Relaxed structures: Hf2VRh5

In Hf2VRh5, one Hf atom in 8 was replaced by Ti or Zr. All runs used one cell of 32 atoms, in which the atoms and the lattice relaxed.

Hf2VRh5 (Pbam), relaxed in r2SCAN:
{"group": "Pbam", "cell": {"a": 5.5, "b": 10.712, "c": 4.134}, "sites": [["Hf", "4g", 0.1649, 0.356, 0], ["Rh", "2d", 0, 0.5, 0.5], ["Rh", "4g", 0.1778, 0.1014, 0], ["Rh", "4h", 0.0845, 0.7636, 0.5], ["V", "2b", 0, 0, 0.5]]}

Hf2VRh5 (Pbam), relaxed in PBEsol:
{"group": "Pbam", "cell": {"a": 5.467, "b": 10.678, "c": 4.103}, "sites": [["Hf", "4g", 0.1682, 0.3564, 0], ["Rh", "2d", 0, 0.5, 0.5], ["Rh", "4g", 0.1796, 0.102, 0], ["Rh", "4h", 0.0798, 0.7623, 0.5], ["V", "2b", 0, 0, 0.5]]}

Hf2VRh5 (Pbam), relaxed in HSE06:
{"group": "Pbam", "cell": {"a": 5.493, "b": 10.646, "c": 4.136}, "sites": [["Hf", "4g", 0.1615, 0.3554, 0], ["Rh", "2d", 0, 0.5, 0.5], ["Rh", "4g", 0.176, 0.1001, 0], ["Rh", "4h", 0.0892, 0.7651, 0.5], ["V", "2b", 0, 0, 0.5]]}

Hf2VRh5 (Pbam), relaxed in HISS:
{"group": "Pbam", "cell": {"a": 5.485, "b": 10.629, "c": 4.115}, "sites": [["Hf", "4g", 0.1626, 0.3553, 0], ["Rh", "2d", 0, 0.5, 0.5], ["Rh", "4g", 0.1771, 0.1001, 0], ["Rh", "4h", 0.0886, 0.764, 0.5], ["V", "2b", 0, 0, 0.5]]}

Ti substituting for Hf in Hf2VRh5 (Pbam), 1 in 8, relaxed in r2SCAN:
32
Lattice="-5.4817 -0.0075 -4.1235 5.4817 0.0075 -4.1235 -0.0146 -10.6767 0" pbc="T T T"
V -0.003 -10.671 -6.191
Rh 2.714 -10.659 -6.188
Rh -0.479 -8.138 -6.212
Rh 2.235 -7.823 -6.233
Rh 0.038 -5.381 -6.22
V 2.716 -5.348 -6.196
Rh -2.282 -2.816 -6.177
Rh 0.455 -2.537 -6.186
Rh 0.951 -9.583 -4.124
Rh -4.527 -9.542 -4.124
Hf -1.843 -9.138 -4.124
Hf 3.616 -9.126 -4.124
Ti -4.598 -6.894 -4.124
Hf 0.897 -6.879 -4.124
Rh -1.778 -6.423 -4.124
Rh 3.765 -6.426 -4.124
Rh -3.723 -4.285 -4.124
Rh 1.77 -4.262 -4.124
Hf -0.903 -3.824 -4.124
Hf 4.569 -3.803 -4.124
Hf -3.65 -1.542 -4.124
Hf 1.834 -1.539 -4.124
Rh -0.975 -1.086 -4.124
Rh 4.509 -1.065 -4.124
V -0.003 -10.671 -2.056
Rh 2.714 -10.659 -2.059
V 2.716 -5.348 -2.051
Rh -2.282 -2.816 -2.07
Rh 0.455 -2.537 -2.061
Rh -0.479 -8.138 -2.035
Rh 2.235 -7.823 -2.014
Rh 0.038 -5.381 -2.027

Ti substituting for Hf in Hf2VRh5 (Pbam), 1 in 8, relaxed in PBEsol:
32
Lattice="-5.4506 -0.0056 -4.0902 5.4506 0.0056 -4.0902 -0.0109 -10.646 0" pbc="T T T"
Rh -0.442 -8.097 -6.166
Rh 2.257 -7.818 -6.18
Rh 0.036 -5.361 -6.169
V 0.002 -10.64 -6.141
Rh 2.706 -10.631 -6.139
V 2.693 -5.338 -6.146
Rh -2.296 -2.793 -6.127
Rh 0.427 -2.542 -6.136
Rh -4.483 -9.506 -4.09
Rh 0.961 -9.55 -4.09
Hf -1.807 -9.115 -4.09
Hf 3.618 -9.106 -4.09
Ti -4.553 -6.87 -4.09
Hf 0.911 -6.856 -4.09
Rh -1.758 -6.411 -4.09
Rh 3.757 -6.416 -4.09
Rh -3.713 -4.266 -4.09
Rh 1.749 -4.244 -4.09
Hf -0.917 -3.818 -4.09
Hf 4.522 -3.797 -4.09
Hf -3.647 -1.533 -4.09
Hf 1.806 -1.532 -4.09
Rh -0.98 -1.089 -4.09
Rh 4.473 -1.069 -4.09
Rh -2.296 -2.793 -2.054
V 0.002 -10.64 -2.039
Rh 2.706 -10.631 -2.042
Rh -0.442 -8.097 -2.015
Rh 2.257 -7.818 -2
Rh 0.036 -5.361 -2.011
V 2.693 -5.338 -2.034
Rh 0.427 -2.542 -2.045

Ti substituting for Hf in Hf2VRh5 (Pbam), 1 in 8, relaxed in HSE06:
32
Lattice="-5.4736 -0.0097 -4.1253 5.4736 0.0097 -4.1253 -0.019 -10.607 0" pbc="T T T"
V -0.016 -10.6 -6.193
Rh 2.702 -10.583 -6.189
Rh -0.514 -8.108 -6.21
Rh 2.194 -7.748 -6.243
Rh 0.046 -5.357 -6.226
V -2.752 -5.318 -6.177
Rh -2.256 -2.814 -6.179
Rh 0.477 -2.507 -6.188
Rh -4.54 -9.494 -4.125
Rh 0.935 -9.535 -4.125
Hf -1.868 -9.073 -4.125
Hf 3.588 -9.058 -4.125
Ti -4.607 -6.853 -4.125
Hf 0.879 -6.839 -4.125
Rh -1.781 -6.369 -4.125
Rh 3.755 -6.371 -4.125
Rh -3.708 -4.273 -4.125
Rh 1.78 -4.247 -4.125
Hf -0.881 -3.793 -4.125
Hf 4.583 -3.771 -4.125
Hf -3.631 -1.539 -4.125
Hf 1.846 -1.534 -4.125
Rh -0.967 -1.067 -4.125
Rh 4.51 -1.043 -4.125
V -0.016 -10.6 -2.058
Rh 2.702 -10.583 -2.061
V -2.752 -5.318 -2.074
Rh -2.256 -2.814 -2.072
Rh 0.477 -2.507 -2.062
Rh -0.514 -8.108 -2.041
Rh 2.194 -7.748 -2.007
Rh 0.046 -5.357 -2.025

Zr substituting for Hf in Hf2VRh5 (Pbam), 1 in 8, relaxed in r2SCAN:
32
Lattice="-5.5036 0.0001 -4.1341 5.5036 -0.0001 -4.1341 0.0001 -10.7225 0" pbc="T T T"
Rh -0.464 -8.191 -6.197
Rh 2.29 -7.902 -6.197
V -2.733 -5.354 -6.207
Rh -0.009 -5.355 -6.198
Rh -2.289 -2.825 -6.203
Rh 0.464 -2.535 -6.201
V -0.005 -0.001 -6.201
Rh 2.75 -0.002 -6.201
Rh -4.527 -9.644 -4.134
Rh 0.978 -9.636 -4.134
Hf -1.845 -9.181 -4.134
Hf 3.658 -9.182 -4.134
Zr -4.591 -6.906 -4.134
Hf 0.91 -6.902 -4.134
Rh -1.77 -6.45 -4.134
Rh 3.725 -6.45 -4.134
Rh -3.729 -4.272 -4.134
Rh 1.771 -4.273 -4.134
Hf -0.908 -3.814 -4.134
Hf 4.6 -3.812 -4.134
Hf -3.661 -1.544 -4.134
Hf 1.841 -1.542 -4.134
Rh -0.981 -1.088 -4.134
Rh 4.522 -1.089 -4.134
Rh -0.464 -8.191 -2.071
Rh 2.29 -7.902 -2.071
V -2.733 -5.354 -2.062
Rh -0.009 -5.355 -2.071
Rh -2.289 -2.825 -2.066
Rh 0.464 -2.535 -2.068
V -0.005 -0.001 -2.067
Rh 2.75 -0.002 -2.068

Zr substituting for Hf in Hf2VRh5 (Pbam), 1 in 8, relaxed in PBEsol:
32
Lattice="-5.4696 0 -4.1045 5.4696 0 -4.1045 0 -10.6818 0" pbc="T T T"
Rh -0.438 -8.145 -6.154
Rh 2.298 -7.884 -6.154
V -2.715 -5.334 -6.162
Rh -0.007 -5.336 -6.154
Rh -2.298 -2.802 -6.158
Rh 0.438 -2.539 -6.156
V -0.006 -0.001 -6.157
Rh 2.733 -0.001 -6.156
Rh -4.49 -9.599 -4.104
Rh 0.98 -9.593 -4.104
Hf -1.818 -9.149 -4.104
Hf 3.652 -9.15 -4.104
Zr -4.546 -6.876 -4.104
Hf 0.921 -6.873 -4.104
Rh -1.751 -6.432 -4.104
Rh 3.712 -6.432 -4.104
Rh -3.715 -4.252 -4.104
Rh 1.751 -4.251 -4.104
Hf -0.919 -3.804 -4.104
Hf 4.555 -3.802 -4.104
Hf -3.656 -1.535 -4.104
Hf 1.814 -1.533 -4.104
Rh -0.984 -1.09 -4.104
Rh 4.485 -1.091 -4.104
Rh -0.438 -8.145 -2.055
Rh 2.298 -7.884 -2.055
Rh -0.007 -5.336 -2.055
Rh -2.298 -2.802 -2.051
Rh 0.438 -2.539 -2.053
V -0.006 -0.001 -2.052
Rh 2.733 -0.001 -2.053
V -2.715 -5.334 -2.047

Zr substituting for Hf in Hf2VRh5 (Pbam), 1 in 8, relaxed in HSE06:
32
Lattice="-5.4964 -0.0001 -4.1348 5.4964 0.0001 -4.1348 -0.0003 -10.652 0" pbc="T T T"
Rh -0.49 -8.153 -6.2
Rh 2.259 -7.828 -6.202
V -2.734 -5.321 -6.206
Rh -0.008 -5.323 -6.201
Rh -2.259 -2.825 -6.203
Rh 0.49 -2.501 -6.202
V -0.001 -0.001 -6.202
Rh 2.746 -0.001 -6.202
Rh -4.531 -9.59 -4.135
Rh 0.966 -9.585 -4.135
Hf -1.86 -9.114 -4.135
Hf 3.634 -9.114 -4.135
Zr -4.605 -6.867 -4.135
Hf 0.89 -6.864 -4.135
Rh -1.779 -6.394 -4.135
Rh 3.714 -6.394 -4.135
Rh -3.716 -4.261 -4.135
Rh 1.779 -4.26 -4.135
Hf -0.888 -3.784 -4.135
Hf 4.611 -3.782 -4.135
Hf -3.638 -1.541 -4.135
Hf 1.858 -1.54 -4.135
Rh -0.97 -1.066 -4.135
Rh 4.526 -1.066 -4.135
Rh -0.49 -8.153 -2.07
Rh 2.259 -7.828 -2.068
V -2.734 -5.321 -2.064
Rh -0.008 -5.323 -2.068
Rh -2.259 -2.825 -2.067
Rh 0.49 -2.501 -2.068
V -0.001 -0.001 -2.067
Rh 2.746 -0.001 -2.068

Zr substituting for Hf in Hf2VRh5 (Pbam), 1 in 8, relaxed in HISS:
32
Lattice="-5.4874 0.0001 -4.1163 5.4874 -0.0001 -4.1163 0.0002 -10.6346 0" pbc="T T T"
Rh -0.487 -8.125 -6.172
Rh 2.258 -7.83 -6.173
Rh -0.007 -5.313 -6.173
Rh -2.255 -2.807 -6.175
Rh 0.489 -2.51 -6.174
V -0.002 -0.002 -6.175
Rh 2.743 -0.002 -6.174
Rh -4.517 -9.575 -4.116
Rh 0.97 -9.57 -4.116
Hf -1.852 -9.097 -4.116
Hf 3.634 -9.098 -4.116
Zr -4.594 -6.858 -4.116
Hf 0.892 -6.854 -4.116
Rh -1.772 -6.382 -4.116
Rh 3.711 -6.383 -4.116
Rh -3.713 -4.253 -4.116
Rh 1.772 -4.253 -4.116
Hf -0.892 -3.777 -4.116
Hf 4.598 -3.775 -4.116
Hf -3.635 -1.539 -4.116
Hf 1.852 -1.538 -4.116
Rh -0.971 -1.064 -4.116
Rh 4.515 -1.066 -4.116
Rh -0.487 -8.125 -2.061
Rh 2.258 -7.83 -2.06
V -2.737 -5.312 -2.054
Rh -0.007 -5.313 -2.06
V 2.751 -5.312 -2.063
Rh -2.255 -2.807 -2.057
Rh 0.489 -2.51 -2.059
V -0.002 -0.002 -2.058
Rh 2.743 -0.002 -2.058
